Relaxed structures: P41212 SiO2(101) on I-42d AgAlS2(110)

2 cells of SiO2(101) on 2 of AgAlS2(110), with [10-1] along [1-10]; the film is strained by +3.7% and −4.6% in the plane and −0.7% along its normal. The learned potential PET-MAD placed the film on the substrate, for up to three pairs of terminations. DFT then relaxed up to 6 Å on each side of the interface, with the rest of the substrate held and the rest of the film rigid, and the same atoms of each slab alone.

The strained slab of P41212 SiO2(101) alone (80 O and 40 Si atoms), relaxed in r2SCAN+rVV10:
120
Lattice="4.9854 6.348 0 -8.083 6.348 0 0 0 33.6" pbc="T T F"
O -1.03 1.125 7.22
O -5.014 4.291 7.191
O 0.974 3.113 7.928
O -3.057 6.292 7.934
Si -0.367 2.114 8.193
Si -4.392 5.284 8.184
O -0.592 6.823 8.633
O -4.648 9.979 8.641
O -1.401 3.323 8.708
O 1.73 5.574 8.707
O -5.448 6.478 8.694
O -2.31 8.752 8.713
Si 0.957 6.92 8.804
Si -3.103 10.085 8.819
Si 1.848 3.947 8.946
Si -2.179 7.124 8.947
O 0.278 1.288 9.523
O -3.767 4.466 9.529
O 1.55 8.17 9.487
O -2.506 11.344 9.481
Si -2.683 3.308 9.646
Si -6.723 6.475 9.64
O 1.568 3.714 10.529
O -2.462 6.887 10.529
O -2.088 3.296 11.144
O -6.129 6.462 11.138
O 2.966 5.291 12.009
O -1.076 8.467 12.009
Si 1.746 4.239 12.058
Si -2.295 7.413 12.059
Si -2.129 2.606 12.571
O 0.413 5.026 12.558
Si -6.17 5.78 12.571
O -3.628 8.2 12.558
O -1.181 1.301 12.67
O -5.222 4.475 12.67
O 1.325 8.65 12.982
O -2.716 11.824 12.982
O 2.13 3.051 13.095
Si 3.875 6.089 13.082
O -1.912 6.225 13.095
Si -0.166 9.263 13.082
O -1.575 3.68 13.629
Si -0.842 5.111 13.572
O -5.616 6.854 13.629
Si -4.883 8.284 13.572
O 3.27 5.859 14.567
O -0.772 9.033 14.567
O -0.339 5.427 15.075
O -4.38 8.601 15.075
O -0.31 1.125 16.01
O -4.351 4.299 16.01
Si 3.458 6.425 16.069
Si -0.583 9.599 16.069
O 2.124 7.204 16.546
O -1.918 10.378 16.546
Si -0.419 4.783 16.559
Si -4.46 7.957 16.559
O 0.529 3.478 16.658
O -3.512 6.652 16.658
O -1.95 4.48 16.97
O -5.992 7.654 16.97
Si 0.6 1.919 17.07
Si -3.442 5.093 17.07
O 3.84 5.228 17.084
O -0.201 8.402 17.084
O 0.136 5.858 17.617
Si 0.869 7.288 17.56
O -3.906 9.032 17.617
Si -3.173 10.462 17.56
O -0.006 1.688 18.555
O -4.047 4.862 18.555
O 1.372 7.604 19.063
O -2.67 10.778 19.063
O 1.401 3.302 19.998
O -2.641 6.476 19.998
Si 0.183 2.255 20.057
Si -3.859 5.429 20.057
O -1.152 3.034 20.534
O -5.193 6.207 20.534
Si 1.292 6.961 20.548
Si -2.75 10.135 20.548
O 2.24 5.656 20.646
O -1.802 8.83 20.646
O -0.24 6.657 20.959
O -4.281 9.832 20.959
O 0.565 1.058 21.072
Si 2.31 4.096 21.058
O -3.477 4.232 21.072
Si -1.732 7.27 21.058
Si -2.399 3.123 21.555
Si -6.441 6.297 21.555
O 1.849 8.036 21.63
O -2.193 11.21 21.63
O 1.676 3.877 22.506
O -2.365 7.051 22.506
O -1.921 3.45 23.078
O -5.962 6.624 23.078
Si 1.598 4.455 24.006
Si -2.443 7.629 24.006
O 2.838 5.588 24.072
O -1.204 8.762 24.072
O 0.22 5.223 24.203
O -3.822 8.397 24.203
Si -2.036 3.062 24.64
Si -6.078 6.236 24.64
Si 3.959 6.451 24.685
Si -0.083 9.625 24.685
O -1.242 1.634 24.888
O -5.283 4.808 24.888
O 1.351 9.044 24.895
O -2.691 12.218 24.895
O 1.969 3.269 24.986
O -2.073 6.443 24.986
Si -0.748 5.59 25.534
Si -4.789 8.764 25.534
O -1.509 4.092 25.706
O -5.55 7.266 25.706
O 0.046 6.277 26.656
O -3.996 9.45 26.656
